Relaxed structures from a DFT study of CH3F adsorbed on Ru(0001), with a quarter layer of O in hcp hollows (2×2)

They can include metastable forms and reference structures, such as a clean host or a free molecule. Learned potentials proposed many of the starting structures, and made any amorphous part.

A slab (CFH3O4Ru64), relaxed in r2SCAN+rVV10 with the first 32 atoms held:
73
Lattice="10.788 0 0 -5.394 9.3427 0 0 0 24" pbc="T T F"
Ru 0 1.557 5
Ru 2.697 1.557 5
Ru 5.394 1.557 5
Ru 8.091 1.557 5
Ru -1.349 3.893 5
Ru 1.349 3.893 5
Ru 4.045 3.893 5
Ru 6.743 3.893 5
Ru -2.697 6.229 5
Ru 0 6.229 5
Ru 2.697 6.229 5
Ru 5.394 6.229 5
Ru -4.045 8.564 5
Ru -1.349 8.564 5
Ru 1.349 8.564 5
Ru 4.045 8.564 5
Ru 1.349 0.779 7.126
Ru 4.045 0.779 7.126
Ru 6.743 0.779 7.126
Ru 9.44 0.779 7.126
Ru 0 3.114 7.126
Ru 2.697 3.114 7.126
Ru 5.394 3.114 7.126
Ru 8.091 3.114 7.126
Ru -1.349 5.45 7.126
Ru 1.349 5.45 7.126
Ru 4.045 5.45 7.126
Ru 6.743 5.45 7.126
Ru -2.697 7.786 7.126
Ru 0 7.786 7.126
Ru 2.697 7.786 7.126
Ru 5.394 7.786 7.126
Ru 0.007 1.552 9.214
Ru 5.402 1.553 9.215
Ru -2.69 6.225 9.213
Ru 2.705 6.225 9.214
Ru 2.702 1.53 9.275
Ru 8.097 1.527 9.273
Ru -1.32 3.904 9.271
Ru 1.325 3.906 9.271
Ru 4.072 3.903 9.275
Ru 6.716 3.908 9.269
Ru 0.004 6.199 9.271
Ru 5.399 6.199 9.273
Ru -4.017 8.575 9.273
Ru -1.374 8.579 9.27
Ru 1.378 8.575 9.273
Ru 4.02 8.579 9.269
Ru 2.696 3.115 11.292
Ru 8.092 3.114 11.266
Ru 0.001 7.786 11.266
Ru 5.392 7.787 11.266
Ru 1.429 0.722 11.359
Ru 3.973 0.726 11.356
Ru 6.828 0.729 11.365
Ru 9.365 0.736 11.366
Ru -0.009 3.201 11.353
Ru 5.404 3.203 11.355
Ru -1.264 5.401 11.363
Ru 1.269 5.414 11.353
Ru 4.136 5.409 11.358
Ru 6.668 5.407 11.363
Ru -2.697 7.872 11.363
Ru 2.697 7.872 11.366
O 0.015 1.559 12.501
O 5.394 1.557 12.488
O -2.689 6.224 12.496
O 2.703 6.213 12.501
F 2.826 3.05 13.619
H 0.94 3.034 14.375
H 1.785 4.626 14.37
C 1.877 3.557 14.55
H 2.282 3.346 15.537

A slab (CFH3O4Ru64), relaxed in r2SCAN+rVV10 with the first 32 atoms held:
73
Lattice="10.788 0 0 -5.394 9.3427 0 0 0 24" pbc="T T F"
Ru 0 1.557 5
Ru 2.697 1.557 5
Ru 5.394 1.557 5
Ru 8.091 1.557 5
Ru -1.349 3.893 5
Ru 1.349 3.893 5
Ru 4.045 3.893 5
Ru 6.743 3.893 5
Ru -2.697 6.229 5
Ru 0 6.229 5
Ru 2.697 6.229 5
Ru 5.394 6.229 5
Ru -4.045 8.564 5
Ru -1.349 8.564 5
Ru 1.349 8.564 5
Ru 4.045 8.564 5
Ru 1.349 0.779 7.126
Ru 4.045 0.779 7.126
Ru 6.743 0.779 7.126
Ru 9.44 0.779 7.126
Ru 0 3.114 7.126
Ru 2.697 3.114 7.126
Ru 5.394 3.114 7.126
Ru 8.091 3.114 7.126
Ru -1.349 5.45 7.126
Ru 1.349 5.45 7.126
Ru 4.045 5.45 7.126
Ru 6.743 5.45 7.126
Ru -2.697 7.786 7.126
Ru 0 7.786 7.126
Ru 2.697 7.786 7.126
Ru 5.394 7.786 7.126
Ru 0.007 1.554 9.215
Ru 5.401 1.553 9.213
Ru -2.69 6.224 9.214
Ru 2.704 6.224 9.215
Ru 2.703 1.528 9.272
Ru 8.096 1.527 9.273
Ru -1.32 3.904 9.272
Ru 1.322 3.908 9.269
Ru 4.074 3.904 9.273
Ru 6.716 3.908 9.269
Ru 0.005 6.198 9.272
Ru 5.4 6.201 9.274
Ru -4.019 8.573 9.274
Ru -1.374 8.58 9.268
Ru 1.377 8.575 9.273
Ru 4.022 8.578 9.272
Ru 2.695 3.114 11.266
Ru 8.091 3.116 11.266
Ru -0.002 7.785 11.266
Ru 5.393 7.787 11.291
Ru 1.438 0.738 11.354
Ru 3.97 0.735 11.363
Ru 6.826 0.73 11.363
Ru 9.359 0.743 11.357
Ru 0 3.201 11.366
Ru 5.394 3.201 11.363
Ru -1.265 5.402 11.366
Ru 1.271 5.406 11.364
Ru 4.127 5.392 11.357
Ru 6.671 5.398 11.356
Ru -2.687 7.873 11.353
Ru 2.688 7.874 11.356
O 0.008 1.543 12.501
O 5.4 1.553 12.496
O -2.7 6.231 12.501
O 2.71 6.228 12.488
F 5.264 7.716 13.618
H -3.636 7.764 14.369
H -4.538 9.325 14.373
C -4.591 8.253 14.549
H 5.803 8.022 15.536

A slab (CFH3O4Ru64), relaxed in r2SCAN+rVV10 with the first 32 atoms held:
73
Lattice="10.788 0 0 -5.394 9.3427 0 0 0 24" pbc="T T F"
Ru 0 1.557 5
Ru 2.697 1.557 5
Ru 5.394 1.557 5
Ru 8.091 1.557 5
Ru -1.349 3.893 5
Ru 1.349 3.893 5
Ru 4.045 3.893 5
Ru 6.743 3.893 5
Ru -2.697 6.229 5
Ru 0 6.229 5
Ru 2.697 6.229 5
Ru 5.394 6.229 5
Ru -4.045 8.564 5
Ru -1.349 8.564 5
Ru 1.349 8.564 5
Ru 4.045 8.564 5
Ru 1.349 0.779 7.126
Ru 4.045 0.779 7.126
Ru 6.743 0.779 7.126
Ru 9.44 0.779 7.126
Ru 0 3.114 7.126
Ru 2.697 3.114 7.126
Ru 5.394 3.114 7.126
Ru 8.091 3.114 7.126
Ru -1.349 5.45 7.126
Ru 1.349 5.45 7.126
Ru 4.045 5.45 7.126
Ru 6.743 5.45 7.126
Ru -2.697 7.786 7.126
Ru 0 7.786 7.126
Ru 2.697 7.786 7.126
Ru 5.394 7.786 7.126
Ru 0.006 1.554 9.215
Ru 5.402 1.553 9.214
Ru -2.69 6.224 9.213
Ru 2.704 6.225 9.215
Ru 2.702 1.53 9.274
Ru 8.096 1.527 9.273
Ru -1.32 3.904 9.273
Ru 1.325 3.907 9.272
Ru 4.072 3.902 9.275
Ru 6.716 3.908 9.27
Ru 0.005 6.199 9.273
Ru 5.399 6.199 9.273
Ru -4.017 8.574 9.272
Ru -1.375 8.579 9.268
Ru 1.378 8.575 9.272
Ru 4.02 8.579 9.269
Ru 2.696 3.115 11.292
Ru 8.09 3.113 11.266
Ru 0 7.788 11.266
Ru 5.393 7.788 11.266
Ru 1.429 0.722 11.354
Ru 3.975 0.727 11.353
Ru 6.826 0.731 11.366
Ru 9.365 0.736 11.366
Ru -0.009 3.202 11.357
Ru 5.404 3.202 11.356
Ru -1.265 5.402 11.363
Ru 1.267 5.414 11.356
Ru 4.136 5.409 11.357
Ru 6.668 5.407 11.363
Ru -2.697 7.873 11.363
Ru 2.697 7.875 11.364
O 0.017 1.558 12.501
O 5.391 1.558 12.501
O -2.69 6.226 12.496
O 2.704 6.218 12.488
F 2.695 3.263 13.618
H 1.802 1.601 14.375
H 3.605 1.607 14.368
C 2.702 2.186 14.549
H 2.704 2.644 15.536

A slab (CFH3O4Ru64), relaxed in r2SCAN+rVV10 with the first 32 atoms held:
73
Lattice="10.788 0 0 -5.394 9.3427 0 0 0 24" pbc="T T F"
Ru 0 1.557 5
Ru 2.697 1.557 5
Ru 5.394 1.557 5
Ru 8.091 1.557 5
Ru -1.349 3.893 5
Ru 1.349 3.893 5
Ru 4.045 3.893 5
Ru 6.743 3.893 5
Ru -2.697 6.229 5
Ru 0 6.229 5
Ru 2.697 6.229 5
Ru 5.394 6.229 5
Ru -4.045 8.564 5
Ru -1.349 8.564 5
Ru 1.349 8.564 5
Ru 4.045 8.564 5
Ru 1.349 0.779 7.126
Ru 4.045 0.779 7.126
Ru 6.743 0.779 7.126
Ru 9.44 0.779 7.126
Ru 0 3.114 7.126
Ru 2.697 3.114 7.126
Ru 5.394 3.114 7.126
Ru 8.091 3.114 7.126
Ru -1.349 5.45 7.126
Ru 1.349 5.45 7.126
Ru 4.045 5.45 7.126
Ru 6.743 5.45 7.126
Ru -2.697 7.786 7.126
Ru 0 7.786 7.126
Ru 2.697 7.786 7.126
Ru 5.394 7.786 7.126
Ru 0.008 1.553 9.215
Ru 5.4 1.552 9.216
Ru -2.69 6.226 9.216
Ru 2.704 6.225 9.214
Ru 2.702 1.527 9.273
Ru 8.096 1.527 9.272
Ru -1.32 3.903 9.272
Ru 1.322 3.908 9.27
Ru 4.074 3.904 9.273
Ru 6.716 3.908 9.269
Ru 0.006 6.198 9.272
Ru 5.399 6.199 9.272
Ru -4.016 8.575 9.273
Ru -1.375 8.58 9.27
Ru 1.378 8.575 9.274
Ru 4.019 8.579 9.27
Ru 2.696 3.116 11.266
Ru 8.09 3.115 11.265
Ru -0.001 7.786 11.282
Ru 5.392 7.786 11.266
Ru 1.433 0.73 11.362
Ru 3.966 0.741 11.361
Ru 6.832 0.737 11.359
Ru 9.365 0.736 11.363
Ru 0 3.201 11.363
Ru 5.394 3.204 11.363
Ru -1.266 5.394 11.356
Ru 1.276 5.402 11.359
Ru 4.129 5.402 11.365
Ru 6.666 5.406 11.363
Ru -2.704 7.874 11.361
Ru 2.704 7.873 11.359
O 0.007 1.554 12.494
O 5.406 1.552 12.49
O -2.684 6.223 12.494
O 2.699 6.228 12.497
H 0.224 8.138 13.389
H -0.693 6.785 14.191
C -0.375 7.823 14.279
F -1.48 8.639 14.382
H 0.272 7.973 15.144

A slab (CFH3O4Ru64), relaxed in rev-vdW-DF2 with the first 32 atoms held:
73
Lattice="10.8452 0 0 -5.4226 9.3922 0 0 0 24.1272" pbc="T T F"
Ru 0 1.565 5.027
Ru 2.711 1.565 5.027
Ru 5.423 1.565 5.027
Ru 8.134 1.565 5.027
Ru -1.356 3.914 5.027
Ru 1.356 3.914 5.027
Ru 4.066 3.914 5.027
Ru 6.779 3.914 5.027
Ru -2.711 6.262 5.027
Ru 0 6.262 5.027
Ru 2.711 6.262 5.027
Ru 5.423 6.262 5.027
Ru -4.066 8.609 5.027
Ru -1.356 8.609 5.027
Ru 1.356 8.609 5.027
Ru 4.066 8.609 5.027
Ru 1.356 0.783 7.164
Ru 4.066 0.783 7.164
Ru 6.779 0.783 7.164
Ru 9.49 0.783 7.164
Ru 0 3.131 7.164
Ru 2.711 3.131 7.164
Ru 5.423 3.131 7.164
Ru 8.134 3.131 7.164
Ru -1.356 5.479 7.164
Ru 1.356 5.479 7.164
Ru 4.066 5.479 7.164
Ru 6.779 5.479 7.164
Ru -2.711 7.827 7.164
Ru 0 7.827 7.164
Ru 2.711 7.827 7.164
Ru 5.423 7.827 7.164
Ru 2.716 1.54 9.321
Ru 8.138 1.538 9.319
Ru 0.006 1.562 9.265
Ru 5.43 1.562 9.265
Ru -1.329 3.924 9.32
Ru 1.333 3.926 9.32
Ru 4.091 3.922 9.322
Ru 6.753 3.928 9.316
Ru 0.004 6.233 9.319
Ru 5.427 6.234 9.319
Ru -2.705 6.258 9.265
Ru 2.718 6.258 9.266
Ru -4.041 8.619 9.318
Ru -1.38 8.623 9.314
Ru 1.382 8.62 9.319
Ru 4.043 8.624 9.316
Ru 8.133 3.13 11.328
Ru 0 7.829 11.327
Ru 5.422 7.829 11.327
Ru 1.434 0.727 11.413
Ru 3.998 0.732 11.411
Ru 6.86 0.736 11.425
Ru 9.416 0.742 11.425
Ru 2.71 3.13 11.354
Ru -0.01 3.216 11.417
Ru 5.432 3.216 11.416
Ru -1.274 5.432 11.423
Ru 1.276 5.445 11.416
Ru 4.156 5.438 11.417
Ru 6.705 5.438 11.422
Ru -2.712 7.912 11.422
Ru 2.71 7.914 11.423
O 0.017 1.565 12.567
O 5.419 1.566 12.566
O -2.705 6.259 12.563
O 2.718 6.253 12.554
F 2.709 3.277 13.738
H 1.821 1.595 14.497
H 3.638 1.616 14.495
C 2.723 2.193 14.674
H 2.719 2.653 15.668

A slab (CFH3O4Ru64), relaxed in vdW-DF2 with the first 32 atoms held:
73
Lattice="11.1785 0 0 -5.5893 9.6809 0 0 0 24.8688" pbc="T T F"
Ru 0 1.613 5.181
Ru 2.795 1.613 5.181
Ru 5.589 1.613 5.181
Ru 8.384 1.613 5.181
Ru -1.398 4.034 5.181
Ru 1.398 4.034 5.181
Ru 4.191 4.034 5.181
Ru 6.987 4.034 5.181
Ru -2.795 6.455 5.181
Ru 0 6.455 5.181
Ru 2.795 6.455 5.181
Ru 5.589 6.455 5.181
Ru -4.191 8.874 5.181
Ru -1.398 8.874 5.181
Ru 1.398 8.874 5.181
Ru 4.191 8.874 5.181
Ru 1.398 0.807 7.384
Ru 4.191 0.807 7.384
Ru 6.987 0.807 7.384
Ru 9.782 0.807 7.384
Ru 0 3.227 7.384
Ru 2.795 3.227 7.384
Ru 5.589 3.227 7.384
Ru 8.384 3.227 7.384
Ru -1.398 5.647 7.384
Ru 1.398 5.647 7.384
Ru 4.191 5.647 7.384
Ru 6.987 5.647 7.384
Ru -2.795 8.068 7.384
Ru 0 8.068 7.384
Ru 2.795 8.068 7.384
Ru 5.589 8.068 7.384
Ru 0.005 1.611 9.542
Ru 5.596 1.611 9.542
Ru -2.789 6.45 9.541
Ru 2.8 6.451 9.543
Ru 2.799 1.584 9.611
Ru 8.388 1.58 9.61
Ru -1.365 4.047 9.61
Ru 1.37 4.05 9.609
Ru 4.221 4.045 9.613
Ru 6.956 4.051 9.605
Ru 0.004 6.42 9.609
Ru 5.593 6.42 9.61
Ru -4.161 8.887 9.607
Ru -1.427 8.891 9.602
Ru 1.429 8.889 9.609
Ru 4.162 8.892 9.605
Ru 2.793 3.228 11.692
Ru 8.382 3.226 11.668
Ru -0.001 8.07 11.667
Ru 5.587 8.07 11.667
Ru 1.49 0.742 11.769
Ru 4.108 0.747 11.766
Ru 7.082 0.752 11.783
Ru 9.694 0.759 11.782
Ru -0.01 3.329 11.773
Ru 5.598 3.329 11.772
Ru -1.302 5.592 11.779
Ru 1.303 5.606 11.771
Ru 4.296 5.599 11.774
Ru 6.9 5.598 11.778
Ru -2.796 8.168 11.777
Ru 2.793 8.173 11.779
O 0.02 1.612 12.911
O 5.582 1.613 12.911
O 2.802 6.447 12.895
O -2.788 6.452 12.907
F 2.799 3.395 14.183
H 1.899 1.73 14.989
H 3.705 1.727 14.977
C 2.804 2.308 15.157
H 2.811 2.785 16.132

A slab (CFH3O4Ru64), relaxed in RPBE with the first 32 atoms held:
73
Lattice="10.939 0 0 -5.4695 9.4735 0 0 0 24.336" pbc="T T F"
Ru 0 1.579 5.07
Ru 2.735 1.579 5.07
Ru 5.47 1.579 5.07
Ru 8.204 1.579 5.07
Ru -1.368 3.947 5.07
Ru 1.368 3.947 5.07
Ru 4.102 3.947 5.07
Ru 6.837 3.947 5.07
Ru -2.735 6.316 5.07
Ru 0 6.316 5.07
Ru 2.735 6.316 5.07
Ru 5.469 6.316 5.07
Ru -4.102 8.684 5.07
Ru -1.368 8.684 5.07
Ru 1.368 8.684 5.07
Ru 4.102 8.684 5.07
Ru 1.368 0.79 7.226
Ru 4.102 0.79 7.226
Ru 6.837 0.79 7.226
Ru 9.572 0.79 7.226
Ru 0 3.158 7.226
Ru 2.735 3.158 7.226
Ru 5.469 3.158 7.226
Ru 8.204 3.158 7.226
Ru -1.368 5.526 7.226
Ru 1.368 5.526 7.226
Ru 4.102 5.526 7.226
Ru 6.837 5.526 7.226
Ru -2.735 7.895 7.226
Ru 0 7.895 7.226
Ru 2.735 7.895 7.226
Ru 5.47 7.895 7.226
Ru 0.006 1.576 9.341
Ru 5.476 1.576 9.341
Ru -2.728 6.312 9.341
Ru 2.741 6.312 9.342
Ru 8.209 1.549 9.402
Ru 2.739 1.55 9.405
Ru -1.338 3.959 9.403
Ru 1.341 3.963 9.402
Ru 4.13 3.958 9.405
Ru 6.809 3.963 9.399
Ru 0.004 6.285 9.402
Ru 5.474 6.285 9.402
Ru -4.073 8.696 9.402
Ru -1.395 8.7 9.399
Ru 1.396 8.696 9.402
Ru 4.075 8.7 9.399
Ru 2.734 3.159 11.429
Ru 8.203 3.159 11.419
Ru -0.001 7.896 11.419
Ru 5.468 7.896 11.419
Ru 1.45 0.738 11.519
Ru 4.027 0.744 11.517
Ru 6.921 0.741 11.521
Ru 9.495 0.747 11.52
Ru -0.004 3.246 11.519
Ru 5.472 3.246 11.518
Ru -1.284 5.478 11.521
Ru 1.289 5.486 11.519
Ru 4.189 5.48 11.52
Ru 6.761 5.483 11.52
Ru -2.736 7.982 11.52
Ru 2.734 7.984 11.519
O 0.009 1.575 12.669
O 5.473 1.576 12.671
O -2.729 6.313 12.67
O 2.741 6.313 12.663
F 2.762 3.296 14.687
H 3.94 1.808 15.449
H 2.156 1.561 15.585
C 2.975 2.29 15.655
H 2.984 2.765 16.645
